Relaxed structures from a DFT study of these cases:
- the reaction HexSH → C6H13S* + H* (by S-H scission, on the surface's metal atoms; HexSH = hexanethiol) on bare TiN(100)
- the reaction HexSH → SH* + C6H13* (HexSH = hexanethiol) on bare TiN(100)
- the reaction HexSH → C6H13S* + H* (by S-H scission, with the H going to the surface's N; HexSH = hexanethiol) on bare TiN(100)
- hexanethiol adsorbed on bare TiN(100)

They can include metastable forms and reference structures, such as a clean host or a free molecule. Learned potentials proposed many of the starting structures, and made any amorphous part.

A slab (C6H14N52STi52), relaxed in r2SCAN+rVV10 with the first 52 atoms held:
125
Lattice="10.77 0 0 0 10.77 0 0 0 30" pbc="T T F"
N 0 0 6
Ti 2.071 0.414 6
N 4.142 0.828 6
Ti 6.214 1.243 6
N 8.285 1.657 6
Ti 10.356 2.071 6
N 1.657 2.485 6
Ti 3.728 2.9 6
N 5.799 3.314 6
Ti 7.87 3.728 6
N 9.942 4.142 6
Ti 1.243 4.557 6
N 3.314 4.971 6
Ti 5.385 5.385 6
N 7.456 5.799 6
Ti 9.527 6.214 6
N 0.828 6.628 6
Ti 2.9 7.042 6
N 4.971 7.456 6
Ti 7.042 7.87 6
N 9.113 8.285 6
Ti 0.414 8.699 6
N 2.485 9.113 6
Ti 4.557 9.527 6
N 6.628 9.942 6
Ti 8.699 10.356 6
Ti 0 0 8.112
N 2.071 0.414 8.112
Ti 4.142 0.828 8.112
N 6.214 1.243 8.112
Ti 8.285 1.657 8.112
N 10.356 2.071 8.112
Ti 1.657 2.485 8.112
N 3.728 2.9 8.112
Ti 5.799 3.314 8.112
N 7.87 3.728 8.112
Ti 9.942 4.142 8.112
N 1.243 4.557 8.112
Ti 3.314 4.971 8.112
N 5.385 5.385 8.112
Ti 7.456 5.799 8.112
N 9.527 6.214 8.112
Ti 0.828 6.628 8.112
N 2.9 7.042 8.112
Ti 4.971 7.456 8.112
N 7.042 7.87 8.112
Ti 9.113 8.285 8.112
N 0.414 8.699 8.112
Ti 2.485 9.113 8.112
N 4.557 9.527 8.112
Ti 6.628 9.942 8.112
N 8.699 10.356 8.112
Ti 2.07 0.413 10.228
N 4.143 0.828 10.241
Ti 6.215 1.242 10.228
N 8.285 1.654 10.24
Ti 10.355 2.068 10.228
N 1.656 2.485 10.24
Ti 3.728 2.899 10.225
N 5.8 3.314 10.241
Ti 7.872 3.731 10.225
N 9.94 4.145 10.239
Ti 1.239 4.555 10.229
N 3.313 4.971 10.241
Ti 5.384 5.386 10.225
N 7.456 5.801 10.24
Ti 9.524 6.23 10.238
N 0.827 6.628 10.242
Ti 2.897 7.042 10.223
N 4.974 7.457 10.243
Ti 7.06 7.876 10.24
N 9.114 8.285 10.237
Ti 0.397 8.697 10.239
N 2.483 9.112 10.241
Ti 4.561 9.527 10.223
N 6.63 9.942 10.243
Ti 8.702 10.34 10.241
N -0.001 10.769 10.238
Ti 0.004 0.003 12.234
Ti 4.141 0.828 12.236
Ti 8.284 1.66 12.234
Ti 1.659 2.487 12.234
Ti 5.797 3.312 12.236
Ti 9.939 4.142 12.237
Ti 3.316 4.971 12.236
Ti 7.45 5.794 12.23
Ti 0.833 6.624 12.234
Ti 4.969 7.457 12.236
Ti 2.489 9.112 12.233
Ti 6.622 9.945 12.239
Ti 9.119 8.291 12.313
N 2.073 0.415 12.395
N 6.211 1.244 12.395
N 10.355 2.073 12.387
N 3.728 2.9 12.393
N 7.868 3.729 12.39
N 1.244 4.556 12.396
N 5.383 5.384 12.393
N 9.53 6.202 12.381
N 2.901 7.041 12.395
N 7.028 7.867 12.388
N 0.429 8.699 12.387
N 4.556 9.528 12.392
N 8.696 10.369 12.389
H 0.487 10.196 14.689
H 10.248 4.251 14.805
H 8.442 2.446 14.924
H 0.078 1.841 14.991
S 8.883 8.239 14.967
H 8.955 6.903 15.1
H 8.952 0.134 15.211
H 8.684 4.813 15.427
H 0.454 7.931 15.454
C 9.529 4.152 15.63
C 0.084 10.047 15.701
C 9.069 2.712 15.787
C 10.22 1.723 15.883
C 10.452 8.589 15.856
C 9.74 0.279 15.961
H 0.926 10.234 16.378
H 10.043 4.512 16.526
H 0.082 1.959 16.747
H 8.419 2.621 16.665
H 9.275 0.084 16.935
H 10.282 8.344 16.906

A slab (C6H14N52STi52), relaxed in r2SCAN+rVV10 with the first 52 atoms held:
125
Lattice="10.77 0 0 0 10.77 0 0 0 30" pbc="T T F"
N 0 0 6
Ti 2.071 0.414 6
N 4.142 0.828 6
Ti 6.214 1.243 6
N 8.285 1.657 6
Ti 10.356 2.071 6
N 1.657 2.485 6
Ti 3.728 2.9 6
N 5.799 3.314 6
Ti 7.87 3.728 6
N 9.942 4.142 6
Ti 1.243 4.557 6
N 3.314 4.971 6
Ti 5.385 5.385 6
N 7.456 5.799 6
Ti 9.527 6.214 6
N 0.828 6.628 6
Ti 2.9 7.042 6
N 4.971 7.456 6
Ti 7.042 7.87 6
N 9.113 8.285 6
Ti 0.414 8.699 6
N 2.485 9.113 6
Ti 4.557 9.527 6
N 6.628 9.942 6
Ti 8.699 10.356 6
Ti 0 0 8.112
N 2.071 0.414 8.112
Ti 4.142 0.828 8.112
N 6.214 1.243 8.112
Ti 8.285 1.657 8.112
N 10.356 2.071 8.112
Ti 1.657 2.485 8.112
N 3.728 2.9 8.112
Ti 5.799 3.314 8.112
N 7.87 3.728 8.112
Ti 9.942 4.142 8.112
N 1.243 4.557 8.112
Ti 3.314 4.971 8.112
N 5.385 5.385 8.112
Ti 7.456 5.799 8.112
N 9.527 6.214 8.112
Ti 0.828 6.628 8.112
N 2.9 7.042 8.112
Ti 4.971 7.456 8.112
N 7.042 7.87 8.112
Ti 9.113 8.285 8.112
N 0.414 8.699 8.112
Ti 2.485 9.113 8.112
N 4.557 9.527 8.112
Ti 6.628 9.942 8.112
N 8.699 10.356 8.112
N 0.003 0 10.244
Ti 2.089 0.417 10.238
N 4.142 0.829 10.24
Ti 6.195 1.239 10.24
N 8.281 1.656 10.242
Ti 10.358 2.07 10.224
N 1.658 2.485 10.24
Ti 3.731 2.884 10.239
N 5.799 3.312 10.237
Ti 7.87 3.726 10.228
N 9.942 4.141 10.24
Ti 1.244 4.558 10.227
N 3.315 4.968 10.238
Ti 5.385 5.382 10.225
N 7.456 5.799 10.239
Ti 9.528 6.213 10.225
N 0.829 6.628 10.241
Ti 2.902 7.045 10.227
N 4.97 7.459 10.239
Ti 7.038 7.87 10.228
N 9.113 8.285 10.24
Ti 0.415 8.699 10.226
N 2.486 9.115 10.243
Ti 4.555 9.544 10.243
N 6.626 9.942 10.242
Ti 8.694 10.356 10.224
Ti 8.286 1.657 12.236
Ti 1.649 2.486 12.231
Ti 5.802 3.319 12.231
Ti 9.939 4.143 12.236
Ti 3.313 4.974 12.23
Ti 7.458 5.799 12.232
Ti 0.827 6.627 12.236
Ti 4.972 7.457 12.238
Ti 9.116 8.283 12.234
Ti 2.481 9.108 12.236
Ti 6.634 9.938 12.239
Ti 10.767 10.768 12.236
Ti 4.148 0.83 12.314
N 2.059 0.413 12.392
N 6.229 1.245 12.384
N 10.355 2.072 12.392
N 3.726 2.913 12.379
N 7.872 3.729 12.395
N 1.242 4.556 12.396
N 5.385 5.386 12.382
N 9.527 6.213 12.395
N 2.898 7.041 12.394
N 7.043 7.867 12.385
N 0.413 8.697 12.394
N 4.56 9.515 12.397
N 8.7 10.354 12.394
H 5.575 3.227 14.718
H 4.854 7.419 14.814
H 3.019 2.858 14.904
H 3.963 5.105 14.911
S 4.23 0.786 15.001
H 6.461 5.537 14.993
H 7.309 7.974 15.09
H 3.037 0.199 15.216
C 3.761 2.453 15.595
C 4.981 3.358 15.636
C 4.591 4.825 15.77
C 5.785 5.767 15.829
C 5.391 7.236 15.76
H 6.269 9.224 15.778
C 6.578 8.181 15.875
H 5.646 3.059 16.453
H 4.657 7.456 16.545
H 3.319 2.352 16.587
H 3.965 4.962 16.659
H 6.358 5.583 16.746
H 7.074 8.065 16.842

A slab (C6H14N52STi52), relaxed in r2SCAN+rVV10 with the first 52 atoms held:
125
Lattice="10.77 0 0 0 10.77 0 0 0 30" pbc="T T F"
N 0 0 6
Ti 2.071 0.414 6
N 4.142 0.828 6
Ti 6.214 1.243 6
N 8.285 1.657 6
Ti 10.356 2.071 6
N 1.657 2.485 6
Ti 3.728 2.9 6
N 5.799 3.314 6
Ti 7.87 3.728 6
N 9.942 4.142 6
Ti 1.243 4.557 6
N 3.314 4.971 6
Ti 5.385 5.385 6
N 7.456 5.799 6
Ti 9.527 6.214 6
N 0.828 6.628 6
Ti 2.9 7.042 6
N 4.971 7.456 6
Ti 7.042 7.87 6
N 9.113 8.285 6
Ti 0.414 8.699 6
N 2.485 9.113 6
Ti 4.557 9.527 6
N 6.628 9.942 6
Ti 8.699 10.356 6
Ti 0 0 8.112
N 2.071 0.414 8.112
Ti 4.142 0.828 8.112
N 6.214 1.243 8.112
Ti 8.285 1.657 8.112
N 10.356 2.071 8.112
Ti 1.657 2.485 8.112
N 3.728 2.9 8.112
Ti 5.799 3.314 8.112
N 7.87 3.728 8.112
Ti 9.942 4.142 8.112
N 1.243 4.557 8.112
Ti 3.314 4.971 8.112
N 5.385 5.385 8.112
Ti 7.456 5.799 8.112
N 9.527 6.214 8.112
Ti 0.828 6.628 8.112
N 2.9 7.042 8.112
Ti 4.971 7.456 8.112
N 7.042 7.87 8.112
Ti 9.113 8.285 8.112
N 0.414 8.699 8.112
Ti 2.485 9.113 8.112
N 4.557 9.527 8.112
Ti 6.628 9.942 8.112
N 8.699 10.356 8.112
Ti 2.077 0.414 10.231
N 4.143 0.828 10.237
Ti 6.21 1.24 10.231
N 8.285 1.655 10.242
Ti 10.359 2.066 10.223
N 1.657 2.485 10.241
Ti 3.729 2.894 10.231
N 5.801 3.314 10.239
Ti 7.872 3.731 10.221
N 9.942 4.144 10.243
Ti 1.244 4.556 10.227
N 3.314 4.97 10.241
Ti 5.386 5.384 10.224
N 7.457 5.8 10.241
Ti 9.524 6.231 10.236
N 0.826 6.628 10.242
Ti 2.895 7.043 10.222
N 4.972 7.457 10.24
Ti 7.058 7.875 10.242
N 9.112 8.285 10.237
Ti 0.395 8.696 10.24
N 2.482 9.112 10.243
Ti 4.561 9.532 10.228
N 6.629 9.941 10.238
Ti 8.698 10.34 10.238
N 0.001 10.769 10.244
Ti 0.003 0.005 12.239
Ti 4.145 0.828 12.248
Ti 8.288 1.662 12.232
Ti 1.657 2.485 12.237
Ti 5.8 3.317 12.232
Ti 9.943 4.141 12.236
Ti 3.316 4.969 12.236
Ti 7.456 5.793 12.233
Ti 0.833 6.623 12.234
Ti 4.967 7.452 12.23
Ti 2.483 9.11 12.235
Ti 6.623 9.944 12.24
Ti 9.106 8.291 12.31
N 2.07 0.414 12.394
N 6.219 1.246 12.379
N 10.357 2.073 12.393
N 3.731 2.901 12.395
N 7.871 3.728 12.392
N 1.245 4.555 12.394
N 5.385 5.384 12.395
N 9.53 6.202 12.391
N 2.9 7.039 12.392
N 7.029 7.866 12.389
N 0.426 8.7 12.395
N 4.553 9.522 12.38
N 8.697 10.373 12.377
H 3.911 0.281 14.651
H 5.222 1.467 14.761
H 5.642 9.223 14.758
H 7.165 7.204 14.976
S 9.216 8.461 14.974
H 6.982 10.352 15.003
H 10.041 7.417 15.174
C 4.503 0.89 15.354
H 3.059 2.504 15.403
C 6.211 9.763 15.526
C 7.733 7.711 15.761
C 3.569 1.831 16.098
C 5.269 10.709 16.268
H 8.096 6.973 16.475
C 6.875 8.755 16.458
H 2.807 1.276 16.652
H 4.121 2.446 16.813
H 4.553 10.113 16.846
H 5.84 0.524 16.999
H 6.089 8.216 17
H 7.472 9.278 17.212

A slab (C6H14N52STi52), relaxed in r2SCAN+rVV10 with the first 52 atoms held:
125
Lattice="10.77 0 0 0 10.77 0 0 0 30" pbc="T T F"
N 0 0 6
Ti 2.071 0.414 6
N 4.142 0.828 6
Ti 6.214 1.243 6
N 8.285 1.657 6
Ti 10.356 2.071 6
N 1.657 2.485 6
Ti 3.728 2.9 6
N 5.799 3.314 6
Ti 7.87 3.728 6
N 9.942 4.142 6
Ti 1.243 4.557 6
N 3.314 4.971 6
Ti 5.385 5.385 6
N 7.456 5.799 6
Ti 9.527 6.214 6
N 0.828 6.628 6
Ti 2.9 7.042 6
N 4.971 7.456 6
Ti 7.042 7.87 6
N 9.113 8.285 6
Ti 0.414 8.699 6
N 2.485 9.113 6
Ti 4.557 9.527 6
N 6.628 9.942 6
Ti 8.699 10.356 6
Ti 0 0 8.112
N 2.071 0.414 8.112
Ti 4.142 0.828 8.112
N 6.214 1.243 8.112
Ti 8.285 1.657 8.112
N 10.356 2.071 8.112
Ti 1.657 2.485 8.112
N 3.728 2.9 8.112
Ti 5.799 3.314 8.112
N 7.87 3.728 8.112
Ti 9.942 4.142 8.112
N 1.243 4.557 8.112
Ti 3.314 4.971 8.112
N 5.385 5.385 8.112
Ti 7.456 5.799 8.112
N 9.527 6.214 8.112
Ti 0.828 6.628 8.112
N 2.9 7.042 8.112
Ti 4.971 7.456 8.112
N 7.042 7.87 8.112
Ti 9.113 8.285 8.112
N 0.414 8.699 8.112
Ti 2.485 9.113 8.112
N 4.557 9.527 8.112
Ti 6.628 9.942 8.112
N 8.699 10.356 8.112
Ti 2.071 0.414 10.226
N 4.142 0.828 10.24
Ti 6.213 1.244 10.225
N 8.285 1.654 10.244
Ti 10.355 2.069 10.225
N 1.656 2.485 10.239
Ti 3.726 2.9 10.227
N 5.799 3.315 10.241
Ti 7.872 3.735 10.226
N 9.94 4.146 10.238
Ti 1.24 4.555 10.228
N 3.313 4.972 10.242
Ti 5.386 5.386 10.228
N 7.455 5.802 10.237
Ti 9.523 6.233 10.244
N 0.827 6.628 10.243
Ti 2.897 7.042 10.223
N 4.973 7.457 10.244
Ti 7.058 7.873 10.239
N 9.112 8.285 10.238
Ti 0.397 8.696 10.236
N 2.483 9.112 10.243
Ti 4.56 9.526 10.223
N 6.628 9.941 10.243
Ti 8.702 10.337 10.24
N -0.001 10.768 10.242
Ti 0.005 0.002 12.234
Ti 4.14 0.829 12.235
Ti 8.282 1.659 12.234
Ti 1.658 2.486 12.236
Ti 5.797 3.312 12.236
Ti 9.942 4.141 12.234
Ti 3.316 4.971 12.237
Ti 7.452 5.796 12.235
Ti 0.835 6.626 12.237
Ti 4.967 7.457 12.236
Ti 2.487 9.113 12.236
Ti 6.621 9.946 12.236
Ti 9.114 8.281 12.317
N 2.071 0.415 12.392
N 6.211 1.244 12.393
N 10.355 2.072 12.384
N 3.728 2.9 12.394
N 7.869 3.725 12.39
N 1.243 4.555 12.394
N 5.383 5.384 12.396
N 9.532 6.2 12.386
N 2.901 7.041 12.393
N 7.029 7.868 12.391
N 0.429 8.701 12.377
N 4.556 9.528 12.394
N 8.694 10.371 12.386
H 7.985 5.651 14.617
H 9.433 3.643 14.819
H 0.201 1.604 14.943
S 9.258 8.447 14.964
H 8.616 9.623 15.104
H 1.102 3.954 15.158
H 10.348 5.972 15.21
H 7.015 7.711 15.431
C 8.244 5.947 15.642
C 9.825 3.975 15.795
C 7.992 7.435 15.83
H 1.656 1.651 15.944
C 0.616 1.979 15.884
C 0.494 3.497 15.949
C 9.667 5.484 15.919
H 7.542 5.41 16.289
H 9.189 3.476 16.537
H 0.067 1.502 16.7
H 0.898 3.864 16.899
H 9.978 5.811 16.919
H 8.042 7.705 16.886

A slab (C6H14N52STi52), relaxed in r2SCAN+rVV10 with the first 52 atoms held:
125
Lattice="10.77 0 0 0 10.77 0 0 0 30" pbc="T T F"
N 0 0 6
Ti 2.071 0.414 6
N 4.142 0.828 6
Ti 6.214 1.243 6
N 8.285 1.657 6
Ti 10.356 2.071 6
N 1.657 2.485 6
Ti 3.728 2.9 6
N 5.799 3.314 6
Ti 7.87 3.728 6
N 9.942 4.142 6
Ti 1.243 4.557 6
N 3.314 4.971 6
Ti 5.385 5.385 6
N 7.456 5.799 6
Ti 9.527 6.214 6
N 0.828 6.628 6
Ti 2.9 7.042 6
N 4.971 7.456 6
Ti 7.042 7.87 6
N 9.113 8.285 6
Ti 0.414 8.699 6
N 2.485 9.113 6
Ti 4.557 9.527 6
N 6.628 9.942 6
Ti 8.699 10.356 6
Ti 0 0 8.112
N 2.071 0.414 8.112
Ti 4.142 0.828 8.112
N 6.214 1.243 8.112
Ti 8.285 1.657 8.112
N 10.356 2.071 8.112
Ti 1.657 2.485 8.112
N 3.728 2.9 8.112
Ti 5.799 3.314 8.112
N 7.87 3.728 8.112
Ti 9.942 4.142 8.112
N 1.243 4.557 8.112
Ti 3.314 4.971 8.112
N 5.385 5.385 8.112
Ti 7.456 5.799 8.112
N 9.527 6.214 8.112
Ti 0.828 6.628 8.112
N 2.9 7.042 8.112
Ti 4.971 7.456 8.112
N 7.042 7.87 8.112
Ti 9.113 8.285 8.112
N 0.414 8.699 8.112
Ti 2.485 9.113 8.112
N 4.557 9.527 8.112
Ti 6.628 9.942 8.112
N 8.699 10.356 8.112
Ti 2.072 0.413 10.227
N 4.142 0.828 10.241
Ti 6.213 1.243 10.226
N 8.285 1.654 10.241
Ti 10.356 2.067 10.224
N 1.656 2.485 10.239
Ti 3.728 2.899 10.225
N 5.8 3.314 10.24
Ti 7.87 3.735 10.225
N 9.941 4.145 10.239
Ti 1.243 4.557 10.227
N 3.314 4.971 10.241
Ti 5.387 5.386 10.228
N 7.457 5.801 10.236
Ti 9.523 6.233 10.242
N 0.827 6.628 10.242
Ti 2.896 7.042 10.224
N 4.973 7.457 10.243
Ti 7.059 7.872 10.24
N 9.113 8.285 10.238
Ti 0.398 8.695 10.239
N 2.483 9.112 10.243
Ti 4.56 9.528 10.224
N 6.629 9.941 10.245
Ti 8.702 10.337 10.241
N 0.001 10.768 10.243
Ti 0.005 0.005 12.236
Ti 4.141 0.828 12.237
Ti 8.282 1.659 12.231
Ti 1.659 2.486 12.234
Ti 5.797 3.311 12.234
Ti 9.944 4.141 12.23
Ti 3.317 4.969 12.237
Ti 7.453 5.795 12.233
Ti 0.836 6.625 12.236
Ti 4.969 7.457 12.235
Ti 2.487 9.112 12.237
Ti 6.624 9.946 12.239
Ti 9.112 8.278 12.316
N 2.072 0.417 12.396
N 6.212 1.244 12.394
N 10.357 2.073 12.385
N 3.728 2.9 12.393
N 7.87 3.726 12.386
N 1.245 4.554 12.395
N 5.383 5.383 12.394
N 9.533 6.197 12.384
N 2.902 7.041 12.393
N 7.029 7.867 12.392
N 0.43 8.701 12.382
N 4.556 9.528 12.395
N 8.696 10.369 12.391
H 7.548 5.709 14.612
H 8.503 3.44 14.932
H 9.609 1.151 14.981
S 9.334 8.25 14.965
H 0.207 3.255 15.085
H 9.935 5.53 15.149
H 8.971 9.519 15.235
H 6.992 7.912 15.418
C 7.884 5.958 15.628
C 7.905 7.467 15.815
H 0.328 0.905 15.898
C 10.145 1.441 15.892
C 10.343 2.95 15.929
C 9.025 3.713 15.859
C 9.194 5.229 15.901
H 7.097 5.564 16.282
H 9.56 1.098 16.75
H 8.372 3.395 16.682
H 0.117 3.234 16.836
H 9.599 5.538 16.872
H 8 7.716 16.873

A slab (C6H14N52STi52), relaxed in r2SCAN+rVV10 with the first 52 atoms held:
125
Lattice="10.77 0 0 0 10.77 0 0 0 30" pbc="T T F"
N 0 0 6
Ti 2.071 0.414 6
N 4.142 0.828 6
Ti 6.214 1.243 6
N 8.285 1.657 6
Ti 10.356 2.071 6
N 1.657 2.485 6
Ti 3.728 2.9 6
N 5.799 3.314 6
Ti 7.87 3.728 6
N 9.942 4.142 6
Ti 1.243 4.557 6
N 3.314 4.971 6
Ti 5.385 5.385 6
N 7.456 5.799 6
Ti 9.527 6.214 6
N 0.828 6.628 6
Ti 2.9 7.042 6
N 4.971 7.456 6
Ti 7.042 7.87 6
N 9.113 8.285 6
Ti 0.414 8.699 6
N 2.485 9.113 6
Ti 4.557 9.527 6
N 6.628 9.942 6
Ti 8.699 10.356 6
Ti 0 0 8.112
N 2.071 0.414 8.112
Ti 4.142 0.828 8.112
N 6.214 1.243 8.112
Ti 8.285 1.657 8.112
N 10.356 2.071 8.112
Ti 1.657 2.485 8.112
N 3.728 2.9 8.112
Ti 5.799 3.314 8.112
N 7.87 3.728 8.112
Ti 9.942 4.142 8.112
N 1.243 4.557 8.112
Ti 3.314 4.971 8.112
N 5.385 5.385 8.112
Ti 7.456 5.799 8.112
N 9.527 6.214 8.112
Ti 0.828 6.628 8.112
N 2.9 7.042 8.112
Ti 4.971 7.456 8.112
N 7.042 7.87 8.112
Ti 9.113 8.285 8.112
N 0.414 8.699 8.112
Ti 2.485 9.113 8.112
N 4.557 9.527 8.112
Ti 6.628 9.942 8.112
N 8.699 10.356 8.112
N 0.001 -0.001 10.24
Ti 2.075 0.398 10.238
N 4.142 0.828 10.243
Ti 6.213 1.242 10.227
N 8.284 1.657 10.239
Ti 10.355 2.074 10.224
N 1.657 2.484 10.241
Ti 3.727 2.902 10.229
N 5.798 3.314 10.24
Ti 7.868 3.729 10.224
N 9.943 4.144 10.241
Ti 1.248 4.565 10.229
N 3.313 4.974 10.236
Ti 5.377 5.383 10.231
N 7.455 5.8 10.242
Ti 9.532 6.215 10.23
N 0.829 6.63 10.24
Ti 2.894 7.052 10.246
N 4.97 7.456 10.244
Ti 7.041 7.87 10.222
N 9.117 8.285 10.243
Ti 0.43 8.698 10.239
N 2.486 9.112 10.243
Ti 4.544 9.524 10.232
N 6.626 9.94 10.242
Ti 8.701 10.355 10.222
Ti 10.757 0.002 12.231
Ti 4.149 0.831 12.24
Ti 8.282 1.658 12.235
Ti 1.652 2.482 12.23
Ti 5.801 3.315 12.235
Ti 9.939 4.139 12.234
Ti 3.312 4.966 12.249
Ti 7.458 5.799 12.237
Ti 0.827 6.626 12.246
Ti 4.979 7.456 12.236
Ti 9.111 8.285 12.236
Ti 6.631 9.942 12.235
Ti 2.49 9.118 12.306
N 2.066 0.43 12.375
N 6.214 1.244 12.393
N 10.352 2.072 12.394
N 3.728 2.897 12.388
N 7.87 3.727 12.392
N 1.237 4.552 12.378
N 5.39 5.384 12.394
N 9.524 6.212 12.398
N 2.908 7.037 12.376
N 7.044 7.87 12.393
N 0.404 8.699 12.39
N 4.57 9.53 12.372
N 8.697 10.357 12.393
H 1.986 7.015 14.542
H 3.71 5.295 14.596
H 2.349 4.163 14.733
H 1.5 10.617 14.899
S 2.589 9.828 14.98
H 0.584 6.073 15.064
C 3.094 4.721 15.311
H 4.484 3.062 15.366
C 1.445 6.652 15.426
H 0.126 8.34 15.68
C 4.001 3.758 16.057
C 2.375 5.724 16.207
C 0.954 7.861 16.213
C 2.044 8.895 16.464
H 4.783 4.292 16.602
H 3.128 6.31 16.746
H 3.434 3.167 16.781
H 2.954 8.432 16.85
H 1.804 5.186 16.974
H 0.56 7.537 17.184
H 1.731 9.641 17.195

A slab (C6H14N52STi52), relaxed in r2SCAN+rVV10 with the first 52 atoms held:
125
Lattice="10.77 0 0 0 10.77 0 0 0 30" pbc="T T F"
N 0 0 6
Ti 2.071 0.414 6
N 4.142 0.828 6
Ti 6.214 1.243 6
N 8.285 1.657 6
Ti 10.356 2.071 6
N 1.657 2.485 6
Ti 3.728 2.9 6
N 5.799 3.314 6
Ti 7.87 3.728 6
N 9.942 4.142 6
Ti 1.243 4.557 6
N 3.314 4.971 6
Ti 5.385 5.385 6
N 7.456 5.799 6
Ti 9.527 6.214 6
N 0.828 6.628 6
Ti 2.9 7.042 6
N 4.971 7.456 6
Ti 7.042 7.87 6
N 9.113 8.285 6
Ti 0.414 8.699 6
N 2.485 9.113 6
Ti 4.557 9.527 6
N 6.628 9.942 6
Ti 8.699 10.356 6
Ti 0 0 8.112
N 2.071 0.414 8.112
Ti 4.142 0.828 8.112
N 6.214 1.243 8.112
Ti 8.285 1.657 8.112
N 10.356 2.071 8.112
Ti 1.657 2.485 8.112
N 3.728 2.9 8.112
Ti 5.799 3.314 8.112
N 7.87 3.728 8.112
Ti 9.942 4.142 8.112
N 1.243 4.557 8.112
Ti 3.314 4.971 8.112
N 5.385 5.385 8.112
Ti 7.456 5.799 8.112
N 9.527 6.214 8.112
Ti 0.828 6.628 8.112
N 2.9 7.042 8.112
Ti 4.971 7.456 8.112
N 7.042 7.87 8.112
Ti 9.113 8.285 8.112
N 0.414 8.699 8.112
Ti 2.485 9.113 8.112
N 4.557 9.527 8.112
Ti 6.628 9.942 8.112
N 8.699 10.356 8.112
Ti 2.06 0.386 10.247
N 4.142 0.826 10.244
Ti 6.233 1.24 10.239
Ti 10.351 2.061 10.219
N 1.661 2.482 10.246
Ti 3.736 2.888 10.223
N 5.804 3.31 10.245
Ti 7.876 3.712 10.233
N 9.946 4.142 10.241
Ti 1.247 4.562 10.23
N 3.314 4.975 10.243
Ti 5.385 5.382 10.231
N 7.456 5.796 10.24
Ti 9.529 6.213 10.219
N 0.827 6.635 10.246
Ti 2.891 7.076 10.232
N 4.965 7.457 10.245
Ti 7.031 7.871 10.228
N 9.116 8.286 10.24
Ti 0.438 8.723 10.242
N 2.479 9.117 10.243
Ti 4.517 9.527 10.23
N 6.62 9.938 10.235
Ti 8.71 10.367 10.211
N 10.767 0.004 10.279
N 8.29 1.653 10.265
Ti 4.148 0.823 12.249
Ti 1.673 2.496 12.242
Ti 5.811 3.304 12.244
Ti 9.945 4.151 12.234
Ti 3.318 4.966 12.233
Ti 7.453 5.799 12.235
Ti 0.832 6.632 12.245
Ti 4.961 7.461 12.243
Ti 9.107 8.273 12.224
Ti 6.63 9.936 12.231
N 10.39 2.121 12.272
N 8.667 10.297 12.265
Ti 10.73 0.029 12.376
N 2.063 0.43 12.379
N 6.22 1.237 12.381
Ti 8.309 1.64 12.373
N 3.737 2.901 12.369
N 7.877 3.727 12.391
N 1.25 4.566 12.391
N 5.385 5.383 12.39
N 9.525 6.213 12.385
N 2.9 7.032 12.362
N 7.036 7.861 12.387
N 0.392 8.701 12.389
N 4.561 9.528 12.355
Ti 2.462 9.128 12.476
H 2.519 9.106 14.232
H 6.754 10.216 14.483
S 9.486 1.055 14.592
H 4.612 0.519 14.704
H 2.368 1.638 14.747
H 4.54 3.009 14.979
H 6.761 1.865 15.112
H 8.975 9.566 15.254
C 7.074 10.546 15.487
C 2.64 2.228 15.631
H 2.158 3.207 15.564
C 8.597 10.545 15.562
C 4.864 1.002 15.665
C 6.38 1.094 15.792
C 4.153 2.345 15.764
H 6.698 9.765 16.159
H 4.46 0.312 16.416
H 2.203 1.701 16.482
H 8.907 10.688 16.601
H 4.409 2.822 16.716
H 6.649 1.42 16.804
